Relaxed crystal structures

Sc18Al7N12 (P-62m), relaxed in r2SCAN:
{"group": "P-62m", "cell": {"a": 5.574, "c": 19.773}, "sites": [["Al", "1a", 0, 0, 0], ["Al", "3f", 0.4421, 0, 0], ["Sc", "6i", 0.6741, 0, 0.1255], ["N", "2e", 0, 0, 0.186], ["N", "4h", "1/3", "2/3", 0.1838], ["Sc", "6i", 0.3345, 0, 0.2514], ["N", "6i", 0.6663, 0, 0.3191], ["Sc", "2e", 0, 0, 0.3775], ["Sc", "4h", "1/3", "2/3", 0.3779], ["Al", "3g", 0.3319, 0, 0.5]]}

Y15Al4N12 (P63/m), relaxed in r2SCAN:
{"group": "P6_3/m", "cell": {"a": 6.041, "c": 32.448}, "sites": [["Y", "2b", 0, 0, 0], ["Y", "4f", "1/3", "2/3", 0], ["N", "12i", 0.6666, 0, 0.044], ["Y", "12i", 0.3339, 0, 0.0852], ["N", "4e", 0, 0, 0.1311], ["N", "4f", "1/3", "2/3", 0.1326], ["N", "4f", "1/3", "2/3", 0.8677], ["Y", "12i", 0.6726, 0.0003, 0.1707], ["Al", "6h", 0.4249, 0.0173, 0.25], ["Al", "2a", 0, 0, 0.25]]}

Al2Th4N3 (P-3m1), relaxed in PBEsol:
{"group": "P-3m1", "cell": {"a": 3.606, "c": 15.452}, "sites": [["N", "1a", 0, 0, 0], ["Th", "2d", "1/3", "2/3", 0.096], ["N", "2d", "1/3", "2/3", 0.8072], ["Th", "2c", 0, 0, 0.2837], ["Al", "2d", "1/3", "2/3", 0.4443]]}

La4Al2N3 (P-3m1), relaxed in PBEsol:
{"group": "P-3m1", "cell": {"a": 3.688, "c": 15.877}, "sites": [["N", "1a", 0, 0, 0], ["La", "2d", "1/3", "2/3", 0.0926], ["N", "2d", "1/3", "2/3", 0.8], ["La", "2c", 0, 0, 0.2807], ["Al", "2d", "1/3", "2/3", 0.4442]]}

Sc16Al5N12 (Pmma), relaxed in r2SCAN:
{"group": "Pmma", "cell": {"a": 24.91, "b": 3.206, "c": 11.16}, "sites": [["N", "2a", 0, 0, 0], ["N", "2c", 0, 0, 0.5], ["N", "4j", 0.0009, 0.5, 0.2502], ["Sc", "4i", 0.0519, 0, 0.3326], ["Sc", "4i", 0.0495, 0, 0.8332], ["Sc", "4j", 0.0509, 0.5, 0.0836], ["Sc", "4j", 0.0496, 0.5, 0.5839], ["N", "4i", 0.1069, 0, 0.1658], ["N", "4i", 0.1049, 0, 0.6675], ["N", "4j", 0.1065, 0.5, 0.4165], ["N", "4j", 0.1049, 0.5, 0.9158], ["Sc", "4i", 0.1508, 0, -0.0033], ["Sc", "4i", 0.1505, 0, 0.5033], ["Sc", "4j", 0.1546, 0.5, 0.2504], ["Sc", "4j", 0.1509, 0.5, 0.75], ["Al", "2e", 0.25, 0, 0.1428], ["Al", "2e", 0.25, 0, 0.368], ["Al", "2e", 0.25, 0, 0.7667], ["Al", "2f", 0.25, 0.5, 0.5695], ["Al", "2f", 0.25, 0.5, 0.9552]]}

Sc14Al5Hf2N12 (Pmma), relaxed in r2SCAN:
{"group": "Pmma", "cell": {"a": 24.809, "b": 3.205, "c": 11.167}, "sites": [["N", "2a", 0, 0, 0], ["N", "2c", 0, 0, 0.5], ["N", "4j", 0.0012, 0.5, 0.2503], ["Sc", "4i", 0.0522, 0, 0.3315], ["Sc", "4i", 0.0504, 0, 0.8338], ["Sc", "4j", 0.0508, 0.5, 0.0838], ["Sc", "4j", 0.0495, 0.5, 0.5845], ["N", "4i", 0.1072, 0, 0.163], ["N", "4i", 0.1047, 0, 0.6674], ["N", "4j", 0.1066, 0.5, 0.4165], ["N", "4j", 0.1053, 0.5, 0.9177], ["Hf", "4i", 0.1534, 0, -0.0005], ["Sc", "4i", 0.1504, 0, 0.5032], ["Sc", "4j", 0.1568, 0.5, 0.2504], ["Sc", "4j", 0.1519, 0.5, 0.7498], ["Al", "2e", 0.25, 0, 0.1475], ["Al", "2e", 0.25, 0, 0.3718], ["Al", "2e", 0.25, 0, 0.77], ["Al", "2f", 0.25, 0.5, 0.5727], ["Al", "2f", 0.25, 0.5, 0.9594]]}

Sc35Al12N25 (C2/m), relaxed in r2SCAN:
{"group": "C2/m", "cell": {"a": 27.834, "b": 3.204, "c": 22.658, "beta": 99.46}, "sites": [["N", "2a", 0, 0, 0], ["N", "4i", 0.2001, 0, 0.0006], ["N", "4i", 0.3997, 0, -0.0013], ["Sc", "4i", 0.1409, 0, 0.0581], ["Sc", "4i", 0.341, 0, 0.0553], ["Sc", "4i", 0.541, 0, 0.0568], ["Sc", "4i", 0.741, 0, 0.0561], ["Sc", "4i", 0.9405, 0, 0.0552], ["N", "4i", 0.0823, 0, 0.1194], ["N", "4i", 0.283, 0, 0.1176], ["N", "4i", 0.4817, 0, 0.1168], ["N", "4i", 0.6827, 0, 0.1192], ["N", "4i", 0.8824, 0, 0.1171], ["Sc", "4i", 0.021, 0, 0.1681], ["Sc", "4i", 0.2241, 0, 0.1685], ["Sc", "4i", 0.4221, 0, 0.1683], ["Sc", "4i", 0.6233, 0, 0.1725], ["Sc", "4i", 0.8233, 0, 0.1687], ["Al", "4i", 0.0936, 0, 0.2788], ["Al", "4i", 0.1857, 0, 0.2791], ["Al", "4i", 0.7715, 0, 0.2792], ["Al", "4i", 0.3589, 0, 0.2793], ["Al", "4i", 0.9388, 0, 0.2788], ["Al", "4i", 0.5162, 0, 0.2784], ["Sc", "4i", 0.0503, 0, 0.3887], ["Sc", "4i", 0.2537, 0, 0.3899], ["Sc", "4i", 0.4511, 0, 0.389], ["Sc", "4i", 0.6517, 0, 0.385], ["Sc", "4i", 0.8524, 0, 0.3896], ["N", "4i", 0.125, 0, 0.4387], ["N", "4i", 0.326, 0, 0.4419], ["N", "4i", 0.5249, 0, 0.4407], ["N", "4i", 0.7255, 0, 0.4397], ["N", "4i", 0.9253, 0, 0.4413], ["Sc", "2c", 0, 0, 0.5], ["Sc", "4i", 0.1994, 0, 0.4981], ["Sc", "4i", 0.4, 0, 0.5014]]}

Al5Zr16N12 (Pmma), relaxed in r2SCAN:
{"group": "Pmma", "cell": {"a": 25.158, "b": 3.247, "c": 11.283}, "sites": [["N", "2a", 0, 0, 0], ["N", "2c", 0, 0, 0.5], ["N", "4j", 0.0011, 0.5, 0.2496], ["Zr", "4i", 0.0546, 0, 0.3343], ["Zr", "4i", 0.0529, 0, 0.8325], ["Zr", "4j", 0.055, 0.5, 0.0834], ["Zr", "4j", 0.0528, 0.5, 0.5823], ["N", "4i", 0.1042, 0, 0.1681], ["N", "4i", 0.1031, 0, 0.6683], ["N", "4j", 0.1059, 0.5, 0.4153], ["N", "4j", 0.1027, 0.5, 0.9158], ["Zr", "4i", 0.1552, 0, -0.0028], ["Zr", "4i", 0.155, 0, 0.5046], ["Zr", "4j", 0.1604, 0.5, 0.2499], ["Zr", "4j", 0.1562, 0.5, 0.7523], ["Al", "2e", 0.25, 0, 0.1407], ["Al", "2e", 0.25, 0, 0.3653], ["Al", "2e", 0.25, 0, 0.7591], ["Al", "2f", 0.25, 0.5, 0.5645], ["Al", "2f", 0.25, 0.5, 0.9486]]}

Al6Zr20N15 (Amm2), relaxed in PBEsol:
{"group": "Amm2", "cell": {"a": 12.714, "b": 3.205, "c": 27.825}, "sites": [["N", "2a", 0, 0, 0], ["N", "2a", 0, 0, 0.1991], ["N", "2a", 0, 0, 0.3993], ["N", "2a", 0, 0, 0.5997], ["N", "2a", 0, 0, 0.7992], ["Zr", "4c", 0.1145, 0, 0.1328], ["Zr", "4c", 0.1132, 0, 0.3325], ["Zr", "4c", 0.114, 0, 0.5331], ["Zr", "4c", 0.1133, 0, 0.7324], ["Zr", "4c", 0.113, 0, 0.9329], ["N", "4c", 0.2138, 0, 0.0663], ["N", "4c", 0.2122, 0, 0.2668], ["N", "4c", 0.2099, 0, 0.4661], ["N", "4c", 0.2152, 0, 0.6655], ["N", "4c", 0.2108, 0, 0.866], ["Zr", "4c", 0.3113, 0, -0.0018], ["Zr", "4c", 0.3112, 0, 0.2007], ["Zr", "4c", 0.3127, 0, 0.3996], ["Zr", "4c", 0.3194, 0, 0.5994], ["Zr", "4c", 0.3133, 0, 0.8003], ["Al", "2b", 0.5, 0, 0.0545], ["Al", "2b", 0.5, 0, 0.1462], ["Al", "2b", 0.5, 0, 0.731], ["Al", "2b", 0.5, 0, 0.3162], ["Al", "2b", 0.5, 0, 0.8947], ["Al", "2b", 0.5, 0, 0.4739]]}

Al7Zr18N12 (Pmma), relaxed in PBEsol:
{"group": "Pmma", "cell": {"a": 19.895, "b": 3.201, "c": 16.645}, "sites": [["Zr", "2a", 0, 0, 0], ["Zr", "4i", 0.0024, 0, 0.3331], ["Zr", "4j", 0.0018, 0.5, 0.1673], ["Zr", "2d", 0, 0.5, 0.5], ["N", "4i", 0.068, 0, 0.2221], ["N", "4i", 0.0647, 0, 0.5572], ["N", "4i", 0.064, 0, 0.888], ["N", "4j", 0.0653, 0.5, 0.0547], ["N", "4j", 0.0678, 0.5, 0.3889], ["N", "4j", 0.0637, 0.5, 0.7225], ["Zr", "4i", 0.1315, 0, 0.1081], ["Zr", "4i", 0.1313, 0, 0.4477], ["Zr", "4i", 0.1312, 0, 0.7783], ["Zr", "4j", 0.1372, 0.5, 0.2775], ["Zr", "4j", 0.1313, 0.5, 0.6133], ["Zr", "4j", 0.1319, 0.5, 0.9429], ["Al", "2e", 0.25, 0, 0.2016], ["Al", "2e", 0.25, 0, 0.3561], ["Al", "2f", 0.25, 0.5, 0.5031], ["Al", "2e", 0.25, 0, 0.6525], ["Al", "2f", 0.25, 0.5, 0.7908], ["Al", "2e", 0.25, 0, 0.9235], ["Al", "2f", 0.25, 0.5, 0.0615]]}

Al12Zr35N25 (C2/m), relaxed in PBEsol:
{"group": "C2/m", "cell": {"a": 27.872, "b": 3.211, "c": 22.762, "beta": 99.43}, "sites": [["N", "2a", 0, 0, 0], ["N", "4i", 0.1997, 0, 0.0006], ["N", "4i", 0.3995, 0, -0.0014], ["Zr", "4i", 0.1418, 0, 0.0619], ["Zr", "4i", 0.3409, 0, 0.0592], ["Zr", "4i", 0.5415, 0, 0.0609], ["Zr", "4i", 0.7416, 0, 0.0597], ["Zr", "4i", 0.9412, 0, 0.0588], ["N", "4i", 0.0827, 0, 0.1177], ["N", "4i", 0.2834, 0, 0.1169], ["N", "4i", 0.4814, 0, 0.1153], ["N", "4i", 0.6824, 0, 0.1188], ["N", "4i", 0.8822, 0, 0.1152], ["Zr", "4i", 0.0216, 0, 0.1724], ["Zr", "4i", 0.2251, 0, 0.1731], ["Zr", "4i", 0.4233, 0, 0.1733], ["Zr", "4i", 0.6238, 0, 0.1777], ["Zr", "4i", 0.8246, 0, 0.1739], ["Al", "4i", 0.0921, 0, 0.2785], ["Al", "4i", 0.1839, 0, 0.2792], ["Al", "4i", 0.7687, 0, 0.2795], ["Al", "4i", 0.3525, 0, 0.2797], ["Al", "4i", 0.9305, 0, 0.2787], ["Al", "4i", 0.5104, 0, 0.2784], ["Zr", "4i", 0.0495, 0, 0.3836], ["Zr", "4i", 0.2531, 0, 0.3845], ["Zr", "4i", 0.4505, 0, 0.3832], ["Zr", "4i", 0.6504, 0, 0.3788], ["Zr", "4i", 0.852, 0, 0.3841], ["N", "4i", 0.1254, 0, 0.4402], ["N", "4i", 0.3263, 0, 0.4439], ["N", "4i", 0.5253, 0, 0.4425], ["N", "4i", 0.7256, 0, 0.4411], ["N", "4i", 0.9255, 0, 0.4436], ["Zr", "2c", 0, 0, 0.5], ["Zr", "4i", 0.1994, 0, 0.4979], ["Zr", "4i", 0.4, 0, 0.5017]]}

Al12Hf35N25 (C2/m), relaxed in r2SCAN:
{"group": "C2/m", "cell": {"a": 27.638, "b": 3.182, "c": 22.698, "beta": 99.33}, "sites": [["N", "2a", 0, 0, 0], ["N", "4i", 0.1996, 0, 0.0007], ["N", "4i", 0.3996, 0, -0.0015], ["Hf", "4i", 0.142, 0, 0.0622], ["Hf", "4i", 0.3404, 0, 0.0594], ["Hf", "4i", 0.5415, 0, 0.0617], ["Hf", "4i", 0.7415, 0, 0.0596], ["Hf", "4i", 0.9409, 0, 0.0594], ["N", "4i", 0.0826, 0, 0.1162], ["N", "4i", 0.2831, 0, 0.116], ["N", "4i", 0.4812, 0, 0.1138], ["N", "4i", 0.6822, 0, 0.1177], ["N", "4i", 0.8818, 0, 0.1139], ["Hf", "4i", 0.0216, 0, 0.1736], ["Hf", "4i", 0.2254, 0, 0.1741], ["Hf", "4i", 0.4235, 0, 0.1748], ["Hf", "4i", 0.6239, 0, 0.1798], ["Hf", "4i", 0.8252, 0, 0.1755], ["Al", "4i", 0.0919, 0, 0.2783], ["Al", "4i", 0.1839, 0, 0.279], ["Al", "4i", 0.7682, 0, 0.2794], ["Al", "4i", 0.3516, 0, 0.2797], ["Al", "4i", 0.9295, 0, 0.2786], ["Al", "4i", 0.5099, 0, 0.2784], ["Hf", "4i", 0.0492, 0, 0.3822], ["Hf", "4i", 0.2531, 0, 0.3833], ["Hf", "4i", 0.4504, 0, 0.382], ["Hf", "4i", 0.6501, 0, 0.3768], ["Hf", "4i", 0.8518, 0, 0.3829], ["N", "4i", 0.1258, 0, 0.4414], ["N", "4i", 0.3265, 0, 0.4453], ["N", "4i", 0.5255, 0, 0.4438], ["N", "4i", 0.7258, 0, 0.4424], ["N", "4i", 0.9255, 0, 0.445], ["Hf", "2c", 0, 0, 0.5], ["Hf", "4i", 0.1994, 0, 0.4978], ["Hf", "4i", 0.4, 0, 0.5019]]}

Al12Hf35N25 (C2/m), relaxed in r2SCAN:
{"group": "C2/m", "cell": {"a": 27.642, "b": 3.183, "c": 22.377, "beta": 89.97}, "sites": [["Hf", "2a", 0, 0, 0], ["Hf", "4i", 0.1998, 0, 0.0004], ["Hf", "4i", 0.4003, 0, -0.0006], ["N", "4i", 0.133, 0, 0.06], ["N", "4i", 0.3335, 0, 0.0592], ["N", "4i", 0.5332, 0, 0.0603], ["N", "4i", 0.7334, 0, 0.0595], ["N", "4i", 0.9336, 0, 0.0598], ["Hf", "4i", 0.0664, 0, 0.1194], ["Hf", "4i", 0.2665, 0, 0.1174], ["Hf", "4i", 0.4669, 0, 0.1187], ["Hf", "4i", 0.6665, 0, 0.1176], ["Hf", "4i", 0.8667, 0, 0.1176], ["N", "4i", 0.0001, 0, 0.1755], ["N", "4i", 0.2006, 0, 0.1739], ["N", "4i", 0.3998, 0, 0.1733], ["N", "4i", 0.5995, 0, 0.1759], ["N", "4i", 0.8001, 0, 0.1733], ["Hf", "4i", 0.135, 0, 0.234], ["Hf", "4i", 0.3333, 0, 0.235], ["Hf", "4i", 0.5329, 0, 0.2398], ["Hf", "4i", 0.7344, 0, 0.2349], ["Hf", "4i", 0.9319, 0, 0.2343], ["Al", "4i", 0.9879, 0, 0.3389], ["Al", "4i", 0.0796, 0, 0.3383], ["Al", "4i", 0.6644, 0, 0.3378], ["Al", "4i", 0.2482, 0, 0.338], ["Al", "4i", 0.8263, 0, 0.3385], ["Al", "4i", 0.4067, 0, 0.3393], ["Hf", "4i", 0.1353, 0, 0.4425], ["Hf", "4i", 0.3335, 0, 0.4425], ["Hf", "4i", 0.5328, 0, 0.438], ["Hf", "4i", 0.7346, 0, 0.4417], ["Hf", "4i", 0.9324, 0, 0.4454], ["N", "2c", 0, 0, 0.5], ["N", "4i", 0.2008, 0, 0.4994], ["N", "4i", 0.4002, 0, 0.5036]]}

Al12Hf35N25 (Amm2), relaxed in r2SCAN:
{"group": "Amm2", "cell": {"a": 22.822, "b": 3.159, "c": 27.444}, "sites": [["Hf", "2a", 0, 0, 0], ["Hf", "2a", 0, 0, 0.1995], ["Hf", "2a", 0, 0, 0.4], ["Hf", "2a", 0, 0, 0.5995], ["Hf", "2a", 0, 0, 0.7998], ["N", "4c", 0.062, 0, 0.1327], ["N", "4c", 0.0614, 0, 0.333], ["N", "4c", 0.0622, 0, 0.5332], ["N", "4c", 0.0615, 0, 0.7329], ["N", "4c", 0.0618, 0, 0.9335], ["Hf", "4c", 0.1188, 0, 0.0662], ["Hf", "4c", 0.117, 0, 0.2663], ["Hf", "4c", 0.118, 0, 0.4667], ["Hf", "4c", 0.1172, 0, 0.6663], ["Hf", "4c", 0.117, 0, 0.8665], ["N", "4c", 0.174, 0, -0.0001], ["N", "4c", 0.1724, 0, 0.2002], ["N", "4c", 0.1718, 0, 0.3996], ["N", "4c", 0.1742, 0, 0.5995], ["N", "4c", 0.1719, 0, 0.7997], ["Hf", "4c", 0.2327, 0, 0.1346], ["Hf", "4c", 0.2331, 0, 0.333], ["Hf", "4c", 0.2376, 0, 0.533], ["Hf", "4c", 0.2332, 0, 0.7339], ["Hf", "4c", 0.2322, 0, 0.9319], ["Al", "4c", 0.3359, 0, 0.9877], ["Al", "4c", 0.3363, 0, 0.0794], ["Al", "4c", 0.3358, 0, 0.664], ["Al", "4c", 0.3356, 0, 0.2474], ["Al", "4c", 0.3354, 0, 0.8258], ["Al", "4c", 0.3353, 0, 0.4061], ["Hf", "4c", 0.4382, 0, 0.1349], ["Hf", "4c", 0.4365, 0, 0.3325], ["Hf", "4c", 0.4348, 0, 0.5323], ["Hf", "4c", 0.4365, 0, 0.7344], ["Hf", "4c", 0.4377, 0, 0.9313], ["N", "2b", 0.5, 0, -0.0008], ["N", "2b", 0.5, 0, 0.2004], ["N", "2b", 0.5, 0, 0.3989], ["N", "2b", 0.5, 0, 0.5994], ["N", "2b", 0.5, 0, 0.7996]]}
